Relaxed structures: C2/m Nb2Se(100) on Cmcm BaPd(010)

4 cells of Nb2Se(100) on 6 of BaPd(010), with [001] along [001]; the film is strained by −1.0% and −3.8% in the plane and +2.1% along its normal. The learned potential PET-MAD placed the film on the substrate, for up to three pairs of terminations. DFT then relaxed up to 6 Å on each side of the interface, with the rest of the substrate held and the rest of the film rigid, and the same atoms of each slab alone.

The interface (24 Ba, 64 Nb, 24 Pd and 32 Se atoms), relaxed in r2SCAN+rVV10:
144
Lattice="0 9.2219 0 -13.1841 0 0 0 0 38.4" pbc="T T F"
Ba -10.986 1.16 7.306
Ba -6.592 1.16 7.306
Ba -2.197 1.16 7.306
Ba -10.986 5.771 7.306
Ba -6.592 5.771 7.306
Ba -2.197 5.771 7.306
Pd -8.793 3.467 8.286
Pd -4.398 3.467 8.286
Pd -0.003 3.467 8.286
Pd -8.793 8.078 8.286
Pd -4.398 8.078 8.286
Pd -0.003 8.078 8.286
Pd -13.181 1.16 9.786
Pd -8.786 1.16 9.786
Pd -4.391 1.16 9.786
Pd -13.181 5.771 9.786
Pd -8.786 5.771 9.786
Pd -4.391 5.771 9.786
Ba -10.989 3.462 10.625
Ba -6.594 3.462 10.625
Ba -2.2 3.462 10.625
Ba -10.989 8.073 10.625
Ba -6.594 8.073 10.625
Ba -2.2 8.073 10.625
Ba -8.805 1.282 12.999
Ba -4.345 1.178 13.069
Ba -0.096 1.19 13.061
Ba -4.435 5.662 13.31
Ba 0.001 5.666 13.309
Ba -8.808 5.712 13.351
Pd -11.003 8.178 13.799
Pd -6.625 8.17 13.827
Pd -2.231 7.807 14.083
Pd -2.224 3.812 14.455
Pd -11.024 1.517 14.922
Pd -6.608 1.521 14.926
Pd -11.013 4.233 14.885
Pd -6.624 4.249 14.895
Pd -2.225 1.127 15.125
Ba -8.859 8.174 16.148
Ba -13.038 8.004 16.24
Ba -4.609 7.958 16.282
Pd -2.194 5.798 16.446
Ba -4.344 3.107 16.736
Ba -0.135 3.137 16.739
Ba -8.817 3.099 16.782
Pd -10.753 5.803 17.113
Pd -7.101 5.817 17.097
Se -2.411 0.861 18.768
Se -12.293 0.787 18.898
Se -5.713 0.817 18.86
Se -9.005 0.736 18.976
Nb -2.407 5.745 19.202
Nb -12.296 5.759 19.335
Nb -8.994 5.757 19.29
Nb -5.694 5.755 19.343
Nb -10.679 7.958 19.265
Nb -7.309 7.963 19.274
Nb -4.013 7.992 19.327
Nb -0.838 7.976 19.296
Se -10.652 3.747 19.861
Se -7.344 3.751 19.874
Se -4.045 3.791 19.897
Se -0.772 3.786 19.886
Nb -10.663 1.394 21.012
Nb -7.338 1.394 21.005
Nb -4.053 1.391 20.967
Nb -0.77 1.389 20.97
Nb -12.303 8.232 21.427
Nb -9.002 8.229 21.416
Nb -5.704 8.231 21.44
Nb -2.408 8.226 21.448
Nb -10.651 5.971 21.648
Nb -7.353 5.97 21.652
Nb -4.051 5.969 21.667
Nb -0.764 5.97 21.66
Nb -9.002 3.644 21.949
Nb -12.297 3.647 21.953
Nb -5.705 3.645 21.959
Nb -2.406 3.651 21.955
Se -12.309 1.272 23.047
Se -9.001 1.269 23.047
Se -5.696 1.272 23.046
Se -2.411 1.271 23.034
Nb -12.299 6.251 23.887
Nb -9.002 6.251 23.887
Nb -5.706 6.251 23.887
Nb -2.41 6.251 23.887
Nb -10.649 8.556 23.867
Nb -7.354 8.556 23.867
Nb -4.058 8.556 23.867
Nb -0.762 8.556 23.867
Se -10.649 4.245 24.038
Se -7.353 4.245 24.038
Se -4.057 4.245 24.038
Se -0.761 4.245 24.038
Se -10.65 1.023 26.143
Se -7.354 1.023 26.143
Se -4.058 1.023 26.143
Se -0.762 1.023 26.143
Nb -10.65 5.931 26.317
Nb -7.354 5.931 26.317
Nb -4.058 5.931 26.317
Nb -0.762 5.931 26.317
Nb -12.298 8.238 26.296
Nb -9.002 8.238 26.296
Nb -5.706 8.238 26.296
Nb -2.41 8.238 26.296
Se -12.297 4.012 27.11
Se -9.001 4.012 27.11
Se -5.705 4.012 27.11
Se -2.409 4.012 27.11
Nb -12.299 1.647 28.176
Nb -9.003 1.647 28.176
Nb -5.707 1.647 28.176
Nb -2.411 1.647 28.176
Nb -10.65 8.522 28.477
Nb -7.354 8.522 28.477
Nb -4.058 8.522 28.477
Nb -0.762 8.522 28.477
Nb -12.298 6.228 28.788
Nb -9.002 6.228 28.788
Nb -5.706 6.228 28.788
Nb -2.41 6.228 28.788
Nb -10.649 3.922 29.166
Nb -7.353 3.922 29.166
Nb -4.057 3.922 29.166
Nb -0.761 3.922 29.166
Se -10.65 1.57 30.303
Se -7.354 1.57 30.303
Se -4.058 1.57 30.303
Se -0.762 1.57 30.303
Nb -12.296 8.794 30.689
Nb -9 8.794 30.689
Nb -5.704 8.794 30.689
Nb -2.408 8.794 30.689
Nb -10.652 6.611 31.044
Nb -7.356 6.611 31.044
Nb -4.06 6.611 31.044
Nb -0.764 6.611 31.044
Se -12.298 4.566 31.188
Se -9.002 4.566 31.188
Se -5.706 4.566 31.188
Se -2.41 4.566 31.188

The strained slab of C2/m Nb2Se(100) alone (64 Nb and 32 Se atoms), relaxed in r2SCAN+rVV10:
96
Lattice="0 9.2219 0 -13.1841 0 0 0 0 25.6" pbc="T T F"
Se -12.335 0.714 6.714
Se -9.039 0.714 6.713
Se -5.743 0.715 6.714
Se -2.447 0.714 6.714
Nb -10.687 7.899 6.856
Nb -7.391 7.899 6.856
Nb -4.095 7.899 6.856
Nb -0.799 7.899 6.856
Nb -12.335 5.741 7.153
Nb -9.039 5.741 7.153
Nb -5.743 5.741 7.153
Nb -2.447 5.741 7.153
Se -10.687 3.716 7.578
Se -7.391 3.716 7.578
Se -4.095 3.716 7.578
Se -0.799 3.716 7.578
Nb -10.687 1.374 8.755
Nb -7.391 1.374 8.755
Nb -4.095 1.374 8.755
Nb -0.799 1.374 8.755
Nb -12.335 8.249 9.104
Nb -9.039 8.249 9.104
Nb -5.743 8.249 9.104
Nb -2.447 8.249 9.104
Nb -10.687 5.985 9.368
Nb -7.391 5.985 9.368
Nb -4.095 5.985 9.368
Nb -0.799 5.985 9.368
Nb -12.335 3.626 9.676
Nb -9.039 3.626 9.676
Nb -5.743 3.626 9.676
Nb -2.447 3.626 9.676
Se -12.335 1.266 10.791
Se -9.039 1.266 10.791
Se -5.743 1.266 10.791
Se -2.447 1.266 10.791
Nb -12.336 6.253 11.594
Nb -9.04 6.253 11.594
Nb -5.744 6.253 11.594
Nb -2.448 6.253 11.594
Nb -10.687 8.558 11.575
Nb -7.391 8.558 11.575
Nb -4.095 8.558 11.575
Nb -0.799 8.558 11.575
Se -10.687 4.247 11.745
Se -7.391 4.247 11.745
Se -4.095 4.247 11.745
Se -0.799 4.247 11.745
Se -10.687 1.024 13.851
Se -7.391 1.024 13.851
Se -4.095 1.024 13.851
Se -0.799 1.024 13.851
Nb -10.688 5.933 14.025
Nb -7.392 5.933 14.025
Nb -4.096 5.933 14.025
Nb -0.8 5.933 14.025
Nb -12.335 8.24 14.004
Nb -9.039 8.24 14.004
Nb -5.743 8.24 14.004
Nb -2.447 8.24 14.004
Se -12.335 4.013 14.818
Se -9.039 4.013 14.818
Se -5.743 4.013 14.818
Se -2.446 4.013 14.818
Nb -12.336 1.649 15.883
Nb -9.04 1.649 15.883
Nb -5.745 1.649 15.883
Nb -2.448 1.649 15.883
Nb -10.687 8.524 16.185
Nb -7.391 8.524 16.185
Nb -4.095 8.524 16.185
Nb -0.799 8.524 16.185
Nb -12.335 6.23 16.496
Nb -9.039 6.23 16.496
Nb -5.743 6.23 16.496
Nb -2.447 6.23 16.496
Nb -10.686 3.924 16.874
Nb -7.39 3.924 16.874
Nb -4.094 3.924 16.874
Nb -0.798 3.924 16.874
Se -10.687 1.572 18.011
Se -7.391 1.572 18.011
Se -4.095 1.572 18.011
Se -0.799 1.572 18.011
Nb -12.334 8.796 18.397
Nb -9.038 8.796 18.397
Nb -5.742 8.796 18.397
Nb -2.446 8.796 18.397
Nb -10.689 6.613 18.752
Nb -7.393 6.613 18.752
Nb -4.097 6.613 18.752
Nb -0.801 6.613 18.752
Se -12.336 4.567 18.896
Se -9.04 4.567 18.896
Se -5.744 4.567 18.896
Se -2.448 4.567 18.896
